Relaxed crystal structures

Rb2CdSiO4 (I-4), relaxed in r2SCAN:
{"group": "I-4", "cell": {"a": 5.948, "c": 7.679}, "sites": [["Rb", "2a", 0, 0, 0], ["Rb", "2c", 0, 0.5, 0.25], ["Cd", "2b", 0, 0, 0.5], ["Si", "2d", 0, 0.5, 0.75], ["O", "8g", 0.1152, 0.3002, 0.6324]]}

Rb2CdSiO4 (C2221), relaxed in r2SCAN:
{"group": "C222_1", "cell": {"a": 7.981, "b": 8.168, "c": 8.513}, "sites": [["Rb", "4a", 0.7427, 0, 0], ["Rb", "4b", 0, 0.7639, 0.25], ["Cd", "4b", 0, 0.224, 0.25], ["Si", "4a", 0.2888, 0, 0], ["O", "8c", 0.1801, 0.0461, 0.1569], ["O", "8c", 0.4086, 0.1577, 0.9568]]}

K2CdSiO4 (P21), relaxed in r2SCAN:
{"group": "P2_1", "cell": {"a": 5.687, "b": 7.726, "c": 5.683, "beta": 88.11}, "sites": [["K", "2a", 0.2082, 0, 0.2404], ["K", "2a", 0.2892, 0.2607, 0.7218], ["Cd", "2a", 0.2507, 0.5053, 0.2147], ["Si", "2a", 0.2329, 0.7565, 0.7282], ["O", "2a", 0.0064, 0.8185, 0.8962], ["O", "2a", 0.1226, 0.6823, 0.4833], ["O", "2a", 0.3706, 0.6065, 0.8724], ["O", "2a", 0.41, 0.9168, 0.6583]]}

K2HgSiO4 (C2), relaxed in LDA:
{"group": "C2", "cell": {"a": 7.965, "b": 6.902, "c": 5.771, "beta": 131.71}, "sites": [["K", "2a", 0, 0, 0], ["K", "2b", 0, 0.7931, 0.5], ["Hg", "2a", 0, 0.4873, 0], ["Si", "2b", 0, 0.301, 0.5], ["O", "4c", 0.1405, 0.4462, 0.4488], ["O", "4c", 0.1825, 0.1832, 0.8206]]}

K2CdSiO4 (Pc), relaxed in r2SCAN:
{"group": "Pn", "cell": {"a": 8.095, "b": 5.639, "c": 5.53, "beta": 89.28}, "sites": [["K", "2a", 0.75, 0.2194, 0], ["K", "2a", 0.5007, 0.6932, -0.0072], ["Cd", "2a", 0.2488, 0.2459, -0.0056], ["Si", "2a", -0.0007, 0.7784, -0.0149], ["O", "2a", 0.1553, 0.6036, 0.9258], ["O", "2a", 0.8258, 0.6873, 0.8645], ["O", "2a", 0.0447, 0.0389, 0.8674], ["O", "2a", 0.4705, 0.191, 0.7778]]}

Li2CdSiO4 (Pmn21), relaxed in LDA:
{"group": "Pmn2_1", "cell": {"a": 6.408, "b": 5.243, "c": 4.976}, "sites": [["Li", "4b", 0.2494, 0.3291, 0.99], ["Cd", "2a", 0.5, 0.8204, 0.9869], ["Si", "2a", 0, 0.8132, -0.0033], ["O", "4b", 0.2042, 0.6703, 0.8711], ["O", "2a", 0, 0.1186, 0.9216], ["O", "2a", 0.5, 0.21, 0.8238]]}

Cs2CdSiO4 (I-4), relaxed in r2SCAN:
{"group": "I-4", "cell": {"a": 6.075, "c": 8.074}, "sites": [["Cs", "2a", 0, 0, 0], ["Cs", "2c", 0, 0.5, 0.25], ["Cd", "2b", 0, 0, 0.5], ["Si", "2d", 0, 0.5, 0.75], ["O", "8g", 0.0896, 0.2944, 0.6363]]}
